Relaxed structures: amorphous Al62B20Si18 oxynitride with 46% N

A learned potential made each cell by melting and quenching, and DFT then relaxed it at 0 K.

A cell of the glass, with its volume free (Al27B9N26O31Si8), relaxed in r2SCAN+rVV10:
101
Lattice="10.211 0 0 0 10.211 0 0 0 10.211" pbc="T T T"
O 2.493 0.159 0.127
N 9.199 10.198 0.157
N 2.636 4.367 0.356
Si 4.898 7.251 0.433
Al 6.362 4.798 0.483
N 4.336 1.873 0.784
N 6.957 0.804 0.939
O 3.421 7.806 0.927
O 6.125 8.097 1.021
O 5.026 5.754 1.145
Al 9.458 8.58 1.164
O 9.291 6.542 1.44
O 1.038 8.444 1.392
Si 5.872 1.881 1.592
B 2.572 4.764 1.703
Al 2.818 1.145 1.809
O 1.013 1.229 1.773
N 6.631 3.521 1.799
O 1.586 5.533 2.192
Al 2.511 8.233 2.403
O 8.72 1.951 2.526
Al 7.673 0.393 2.59
Al 6.804 7.716 2.588
N 8.309 8.816 2.628
O 3.258 9.81 2.573
O 3.623 4.416 2.708
Si 7.971 3.396 2.845
Al 0.002 5.84 2.803
O 6.858 6.014 2.91
O 9.223 4.39 3.137
Al 0.032 1.382 3.225
Al 5.393 5.112 3.206
N 6.034 1.163 3.271
N 3.241 2.017 3.446
B 3.913 3.246 3.464
O 5.569 8.604 3.547
Al 4.648 0.006 3.573
O 2.955 7.478 3.918
B 8.779 8.886 4.026
O 5.122 3.503 4.099
N 0.298 6.913 4.229
N 9.339 0.041 4.281
O 0.557 2.647 4.381
O 7.616 3.136 4.476
Al 4.512 7.815 4.685
O 5.05 6.008 4.782
Al 2.21 2.198 4.954
Al 6.124 2.183 4.955
Al 9.307 3.549 5.101
N 8.243 7.96 5.071
O 3.983 9.697 5.13
Al 1.809 7.043 5.258
Si 9.414 6.752 5.52
O 1.955 0.641 5.691
B 2.75 9.777 5.765
Si 8.819 0.444 5.882
N 7.059 0.301 5.982
N 9.249 5.116 6.026
O 2.336 5.614 6.033
N 3.092 3.31 6.095
B 5.574 6.27 6.068
Al 6.946 8.631 6.163
O 9.166 2.049 6.279
N 5.315 7.729 6.307
N 2.328 8.566 6.476
B 2.279 4.414 6.603
N 5.445 2.48 6.855
O 0.122 7.303 6.863
B 3.94 2.719 7.097
N 6.262 5.561 7.081
N 9.611 9.806 7.128
Si 0.771 8.783 7.295
Al 6.133 0.804 7.572
Al 9.686 4.653 7.722
Al 4.244 8.361 7.693
Al 6.488 3.858 7.775
N 1.398 4.131 7.784
O 7.383 8.093 7.885
Al 9.11 1.93 8.117
O 8.274 3.553 8.138
N 4.693 10.051 8.18
N 3.221 2.436 8.421
B 1.683 2.769 8.374
Si 6.48 6.721 8.385
N 7.661 0.851 8.691
Al 8.618 9.292 8.655
O 1.108 9.23 8.832
N 0.605 2.014 8.882
N 4.943 7.184 8.966
O 2.072 6.906 9.069
Al 1.651 5.288 9.33
Al 3.813 0.827 9.364
O 5.592 3.86 9.365
O 10.007 5.342 9.374
N 7.376 5.892 9.632
O 9.196 7.87 9.667
Al 3.969 3.364 9.91
Al 2.026 8.323 10.042
Al 0.711 0.67 10.136
B 7.888 0.658 10.135
Si 8.914 6.33 10.08

A cell of the glass, with its volume free (Al28B9N27O31Si8), relaxed in r2SCAN+rVV10:
103
Lattice="10.3306 0 0 0 10.3306 0 0 0 10.3306" pbc="T T T"
O 6.719 4.605 0.043
N 7.967 2.031 0.292
O 4.425 5.225 0.277
B 2.139 8.368 0.344
Si 0.832 3.512 0.483
N 4.485 1.021 0.604
N 9.596 4.145 0.657
Al 6.379 1.195 0.876
Al 0.785 0.357 1.125
O 9.413 10.265 1.083
N 1.672 4.878 1.185
Al 10.318 5.753 1.303
O 0.654 2.11 1.353
N 5.266 8.236 1.626
N 8.037 7.602 1.676
N 2.108 7.82 1.656
Al 9.117 2.529 1.817
Al 6.618 4.212 1.912
Si 4.202 1.967 1.958
O 5.721 2.673 1.974
O 3.123 3.073 2.193
Si 6.544 7.327 2.42
Al 3.732 7.469 2.417
O 6.704 0.179 2.475
B 9.131 7.618 2.601
O 8.101 3.748 2.691
O 1.479 10.109 2.651
Al 8.488 10.288 2.701
N 6.212 5.735 2.775
Al 2.615 4.57 2.881
N 10.051 6.56 3.004
Al 5.181 9.665 2.982
Al 1.02 8.284 3.141
O 9.543 8.853 3.122
N 3.845 0.786 3.23
N 3.783 5.891 3.267
B 2.352 0.501 3.428
N 9.176 1.461 3.407
B 5.043 5.293 3.523
O 4.029 8.564 3.827
O 6.548 8.147 3.934
O 5.226 4.128 4.278
Al 8.352 3.322 4.376
O 2.088 4.295 4.533
N 1.987 1.184 4.603
B 3.427 1.498 4.597
Al 0.051 1.356 4.798
O 10.139 3.227 4.806
Al 9.606 6.286 4.828
B 5.545 2.909 4.869
N 1.564 8.105 4.901
N 6.897 2.516 5.166
N 4.407 2.106 5.337
O 8.357 4.988 5.266
Al 3.372 7.967 5.321
Si 7.212 8.299 5.449
N 7.826 9.94 5.447
N 8.845 7.795 5.523
Si 0.966 4.032 5.59
B 9.084 9.216 5.589
O 0.008 9.821 5.757
B 1.008 8.751 6.004
Si 7.425 1.18 6.117
N 0.305 5.47 6.301
O 9.068 1.64 6.412
O 3.826 9.276 6.478
N 3.381 6.704 6.732
N 6.291 7.99 6.835
O 1.212 2.955 6.866
Al 8.891 4.996 6.98
Al 4.686 2.009 7.126
N 6.185 0.911 7.282
Al 1.558 6.407 7.294
Al 5.386 9.577 7.349
O 4.123 3.744 7.369
N 1.263 8.392 7.437
Si 3.965 5.382 7.647
Al 10.065 2.277 7.817
O 8.099 6.151 7.956
Al 3.188 8.308 7.966
Si 6.665 6.87 8.056
Al 2.475 3.237 8.182
O 8.923 3.634 8.165
O 3.336 1.593 8.289
N 2.446 5.14 8.516
N 5.449 5.714 8.454
Al 0.392 9.442 8.743
O 10.025 0.81 8.766
N 4.479 9.23 8.942
O 9.065 8.997 9.16
O 1.176 2.915 9.342
Al 3.494 0.345 9.597
O 6.84 7.562 9.563
O 2.65 7.488 9.678
Al 8.242 3.678 9.844
B 5.521 5.185 9.825
Al 8.545 0.325 9.865
N 1.75 9.74 10.133
Al 8.565 7.666 10.193
Al 5.704 8.809 10.243
O 6.875 10.101 10.195
Al 2.739 5.751 10.256
O 10.076 6.846 10.313

A cell of the glass, with its volume free (Al27B9N26O31Si8), relaxed in r2SCAN+rVV10:
101
Lattice="10.156 0 0 0 10.156 0 0 0 10.156" pbc="T T T"
N 1.476 7.692 0.152
Al 4.715 0.509 0.411
Si 8.645 5.052 0.64
O 6.973 4.847 0.745
Al 1.221 3.019 0.807
Al 9.896 7.809 0.753
B 1.911 8.55 1.1
Al 5.631 3.514 1.168
N 9.585 3.752 1.223
O 7.143 7.791 1.255
O 4.528 9.221 1.42
Al 9.257 1.89 1.502
Al 5.384 7.663 1.478
N 2.114 4.641 1.629
O 3.912 6.572 1.599
O 4.721 1.901 1.657
N 9.365 6.281 1.685
O 9.448 8.759 2.207
N 2.045 9.276 2.158
Al 0.382 4.98 2.321
N 0.815 1.954 2.455
Si 3.426 5.303 2.508
O 4.855 4.409 2.683
Al 8.165 7.387 2.684
N 8.442 1.109 2.991
Al 3.683 8.737 3.022
Al 1.808 0.562 3.343
Al 4.619 1.464 3.349
B 7.209 1.677 3.393
N 6.842 3.112 3.379
N 5.379 7.843 3.445
Si 9.175 9.773 3.476
O 3.575 0.2 3.763
O 6.184 0.734 3.758
O 7.592 6.042 3.77
B 5.475 3.756 3.926
O 2.84 5.634 3.959
Si 0.578 2.625 4.079
N 10.141 4.331 4.08
O 7.975 8.758 4.062
Al 8.066 4.369 4.229
Al 6.273 9.181 4.36
O 4.513 2.81 4.465
O 2.918 7.995 4.469
N 0.404 9.822 4.471
Al 6.005 6.493 4.573
N 1.955 1.953 4.766
O 5.711 4.761 4.966
B 2.766 6.662 4.968
O 9.685 2.039 5.303
Al 1.465 8.593 5.31
Si 0.575 5.14 5.544
N 1.205 6.747 5.461
Al 3.263 2.54 5.94
O 7.907 3.926 5.943
O 6.416 7.425 5.963
Al 0.833 0.872 6.092
O 3.668 6.318 6.057
O 6.166 9.697 6.125
N 1.787 4.301 6.448
B 5.757 0.904 6.545
O 2.06 9.733 6.496
O 4.357 1.037 6.568
Al 8.455 2.232 6.575
Al 6.113 3.814 6.579
N 9.546 5.769 6.604
N 6.626 1.958 6.739
B 0.232 6.889 6.687
B 6.78 8.471 6.719
Si 3.19 5.114 7.043
N 4.25 3.741 7.202
O 2.001 1.82 7.351
N 9.57 0.489 7.598
N 0.403 7.976 7.577
Al 3.149 0.34 7.747
Al 8.537 4.802 7.769
N 7.642 8.481 7.799
Al 1.137 3.276 7.888
N 9.439 3.082 7.982
O 6.712 4.848 7.957
Si 9.228 8.989 8.054
O 2.763 6.022 8.444
N 3.546 8.772 8.485
Al 1.998 7.722 8.558
Al 4.558 2.893 8.901
Si 9.503 1.604 8.96
B 4.559 8.051 8.954
O 3.758 1.307 9.238
O 8.847 5.634 9.313
O 1.813 3.81 9.409
Al 5.96 5.465 9.446
N 5.531 7.305 9.538
Al 7.155 8.589 9.665
O 9.044 8.766 9.721
N 6.28 0.034 9.785
O 6.128 2.469 9.797
B 6.943 1.259 9.854
O 0.662 1.618 9.957
N 4.534 4.393 10.014
N 8.325 1.454 10.13
Al 2.845 5.107 10.06

A cell of the glass, with its volume free (Al28B9N27O31Si8), relaxed in r2SCAN+rVV10:
103
Lattice="10.3773 0 0 0 10.3773 0 0 0 10.3773" pbc="T T T"
Al 1.533 3.309 0.14
Al 6.227 8.817 0.074
N 2.815 9.714 0.057
Al 1.261 6.487 0.185
N 6.401 0.239 0.272
N 3.086 4.361 0.37
N 0.36 4.773 0.523
Al 7.941 3.241 0.757
N 7.231 7.37 0.756
O 5.052 5.971 1.027
N 2.532 6.99 1.314
N 1.483 1.757 1.371
Si 3.513 5.602 1.518
Al 8.875 7.218 1.487
Al 3.197 8.68 1.519
N 5.085 8.628 1.616
N 4.636 1.589 1.766
Si 5.93 7.1 1.843
O 9.369 3.092 2.04
N 6.733 3.285 2.127
Si 10.191 4.501 2.122
O 9.355 0.386 2.252
Al 5.741 10.32 2.266
Al 2.892 1.251 2.443
B 5.504 2.592 2.43
O 9.067 5.675 2.516
Al 0.034 1.681 2.643
B 8.732 9.691 2.701
N 9.376 8.375 2.784
O 2.797 9.842 2.86
O 1 4.197 3.128
O 7.348 9.809 3.06
N 3.785 5.277 3.169
N 6.259 6.569 3.409
B 6.761 3.477 3.614
Al 2.58 4.185 3.832
N 5.501 2.859 3.905
Al 7.844 5.801 3.886
N 2.978 2.303 4.119
N 5.094 0.147 4.166
Si 4.736 6.27 4.229
Si 9.999 7.807 4.237
O 0.892 6.728 4.282
N 0.599 1.491 4.436
Al 3.616 9.37 4.41
O 3.975 7.69 4.507
N 7.589 4.153 4.648
Si 4.592 1.728 4.678
Al 6.88 10.219 4.806
B 1.792 2.011 4.963
O 8.761 6.906 4.953
O 7.872 1.207 5.114
O 10.303 8.967 5.276
O 2.185 4.983 5.421
B 1.145 5.988 5.419
Al 0.678 0.055 5.637
O 5.053 5.473 5.626
O 2.582 10.236 5.592
Al 8.111 2.699 5.853
O 6.943 9.074 6.06
O 4.602 1.672 6.307
Al 6.51 4.803 6.311
N 1.975 2.349 6.482
N 0.355 6.094 6.581
Al 8.999 6.732 6.732
Al 2.75 4.071 6.875
O 9.561 3.145 7.033
Al 3.207 0.778 7.147
O 10.272 0.732 7.179
N 6.925 3.186 7.209
N 7.633 5.77 7.434
Si 0.553 2.25 7.458
Al 7.42 8.981 7.67
Al 5.352 2.509 7.844
O 4.164 3.858 7.822
B 0.629 5.369 7.754
O 9.053 8.179 7.799
O 2.231 9.925 7.95
O 1.77 4.761 8.125
Al 8.3 4.126 8.204
O 3.849 7.798 8.476
O 4.335 1.147 8.609
O 9.92 5.18 8.594
B 5.081 7.276 8.642
O 7.89 0.003 8.662
N 6.281 8.048 8.768
O 5.304 5.917 8.935
Al 9.51 0.887 8.95
Si 2.682 8.806 9.005
N 0.866 2.098 9.139
O 1.444 7.676 9.083
Al 10.137 8.288 9.183
Al 7.12 6.288 9.344
Al 4.463 4.427 9.54
O 5.559 3.016 9.717
B 7.468 0.771 9.838
O 10.34 9.933 9.802
N 8.308 1.888 9.951
N 8.151 4.777 10.038
B 9.579 5.379 10.018
Al 1.423 0.559 10.278
Al 4.963 1.413 10.29
N 9.808 6.922 10.362

A cell of the glass, with its volume free (Al28B8N26O31Si8), relaxed in r2SCAN+rVV10:
101
Lattice="10.356 0 0 0 10.356 0 0 0 10.356" pbc="T T T"
Al 2.427 7.227 0.049
N 2.061 3.344 0.189
O 9.065 7.935 0.361
B 8.452 9.18 0.369
N 0.915 6.158 0.542
Al 4.102 9.803 0.652
O 6.14 7.034 0.972
N 3.65 8.074 1.024
O 1.107 9.027 1.089
B 8.273 4.958 1.191
Al 5.856 1.743 1.571
N 6.947 4.318 1.667
O 8.71 9.719 1.654
Al 10.082 8.359 1.813
N 5.235 0.105 1.937
Al 2.522 2.991 1.904
Si 4.81 7.256 1.891
O 4.513 2.99 2.005
N 9.32 4.478 2.083
Al 0.518 5.478 2.195
N 4.242 5.653 2.246
N 7.436 1.958 2.548
Si 5.35 4.398 2.464
O 2.034 4.602 2.704
O 1.548 1.857 2.764
Si 8.102 3.489 2.822
Al 8.345 0.476 3.089
N 0.196 7.142 3.104
B 3.079 5.508 3.177
N 5.186 8.078 3.405
O 8.139 7.037 3.544
Si 5.467 9.786 3.451
B 0.904 1.351 3.856
B 9.409 6.849 3.949
N 9.841 1.007 4.005
N 5.695 4.27 4.098
N 7.134 9.759 4.196
N 2.878 6.177 4.354
Al 6.837 7.777 4.412
O 8.248 3.777 4.457
O 4.595 10.271 4.729
Al 1.345 7.062 4.789
Al 3.992 7.553 4.927
O 2.368 8.583 4.891
O 1.649 1.193 5.041
Al 6.406 2.941 5.18
B 5.847 5.167 5.184
N 9.856 6.379 5.26
N 5.722 6.547 5.442
O 7.45 1.566 5.551
Al 9.283 4.619 5.622
Al 9.286 1.604 5.663
O 4.772 2.345 5.778
Al 2.01 10.053 5.785
Si 7.407 10.106 5.973
Al 4.687 0.682 6.262
O 6.333 4.344 6.332
N 7.52 8.316 6.306
N 10.036 3.111 6.454
O 2.047 3.773 6.544
O 8.83 0.19 6.807
Al 3.742 3.288 6.842
O 1.708 6.864 6.779
Al 8.831 7 6.759
O 0.736 9.358 6.821
O 4.338 8.192 6.865
O 3.23 0.118 7.047
B 1.041 2.874 6.968
Al 5.963 7.583 6.955
O 3.975 5.039 7.114
O 6.18 0.143 7.177
O 8.572 5.254 7.172
Al 2.239 5.365 7.564
Si 1.03 8.025 7.704
Al 5.585 5.057 7.771
O 1.336 2.03 7.964
Al 9.455 3.938 8.129
N 9.77 7.717 8.2
Al 3.667 9.193 8.204
Al 9.426 9.65 8.218
O 6.2 6.627 8.383
N 4.135 2.516 8.453
N 0.547 4.958 8.599
O 8.582 2.797 9.037
N 2.081 8.478 8.991
Al 6.34 0.3 9.078
Al 2.543 2.042 9.306
B 5.204 2.902 9.296
O 2.838 5.781 9.309
N 5.819 4.266 9.386
O 4.975 9.582 9.35
O 0.07 10.346 9.424
O 7.877 9.735 9.56
Al 9.774 6.449 9.671
N 6.086 1.899 10.044
Al 7.331 3.378 10.03
Si 1.575 4.814 9.96
Al 6.52 5.984 10.026
Si 1.434 9.837 10.088
N 2.748 0.482 10.245
N 8.291 5.429 10.206

A cell of the glass, with its volume free (Al27B9N26O31Si8), relaxed in r2SCAN+rVV10:
101
Lattice="10.2251 0 0 0 10.2251 0 0 0 10.2251" pbc="T T T"
O 0.418 1.586 0.023
N 7.953 0.731 0.089
Al 4.454 1.776 0.244
O 8.061 5.879 0.278
N 2.427 8.019 0.401
Si 7.509 2.186 0.741
B 6.936 5.236 0.704
N 7.441 8.592 0.727
Al 3.603 9.539 0.775
B 8.085 9.846 0.904
O 5.929 2.31 0.986
N 1.751 4.138 1.135
Al 1.483 2.149 1.205
O 0.001 7.69 1.23
N 3.046 1.09 1.357
Al 5.967 7.979 1.726
Si 1.561 7.756 1.888
B 0.802 4.894 2.027
N 6.829 4.84 2.105
O 8.867 9.815 2.079
O 8.326 2.369 2.164
O 4.411 5.172 2.195
Al 8.688 7.969 2.171
O 4.628 9.079 2.228
Si 2.874 4.811 2.472
N 1.63 6.104 2.576
B 5.589 4.575 2.801
N 0.833 1.665 2.895
Al 8.262 4.018 2.936
Al 2.252 0.481 2.955
Al 9.325 1.053 2.96
N 10.061 4.481 2.996
N 1.681 8.933 3.041
O 7.068 7.771 3.089
N 2.631 3.839 3.815
O 9.35 7.249 3.78
Si 4.479 9.213 3.88
N 5.409 3.807 4.02
Al 0.321 5.983 4.032
Al 0.977 3.046 4.083
O 5.731 10.12 4.342
O 4.485 7.721 4.4
N 3.26 0.063 4.516
O 7.821 3.573 4.533
N 8.784 0.715 4.611
B 6.551 3.103 4.691
Al 7.761 7.467 4.716
Al 1.806 9.03 4.908
Si 3.912 3.954 4.973
Al 7.19 0.289 5.252
Al 4.56 1.119 5.405
O 7.162 6.018 5.368
N 6.288 1.991 5.561
N 0.367 2.561 5.728
O 0.605 5.402 5.732
O 3.894 5.331 5.768
N 2.075 7.461 5.809
Si 9.846 1.034 5.857
Al 3.895 7.03 5.9
O 0.596 9.866 5.892
N 3.782 2.695 6.114
N 7.573 8.785 6.069
B 0.894 6.817 6.2
O 9.977 7.332 6.665
Al 0.061 3.992 6.837
Al 7.177 5.197 6.846
O 4.925 0.676 7.129
Al 5.51 2.477 7.236
N 4.926 7.728 7.318
Si 6.639 7.993 7.292
Al 9.688 8.95 7.351
O 5.71 4.372 7.526
N 9.321 0.732 7.553
Al 2.813 2.566 7.649
N 8.613 4.346 7.753
O 7.334 6.616 7.913
O 2.081 0.923 8.02
O 7.091 2.271 8.198
N 1.255 3.457 8.211
Al 4.88 9.577 8.208
B 2.099 9.784 8.257
O 3.184 9.002 8.365
Al 7.746 0.57 8.54
O 0.93 9.164 8.508
Al 0.456 1.673 8.57
B 7.984 3.337 8.607
N 6.713 9.208 8.562
Al 8.82 6.236 8.921
O 9.202 8.013 8.927
N 4.167 2.903 8.968
Si 4.824 4.481 8.953
O 3.455 5.535 9.057
Al 3.831 7.354 9.195
O 0.537 6.062 9.283
Al 1.71 4.754 9.455
Al 0.586 7.85 9.716
O 4.64 0.16 9.814
B 6.518 8.475 9.835
O 8.189 3.323 9.96
O 5.873 4.948 10.053
N 5.306 7.77 10.215
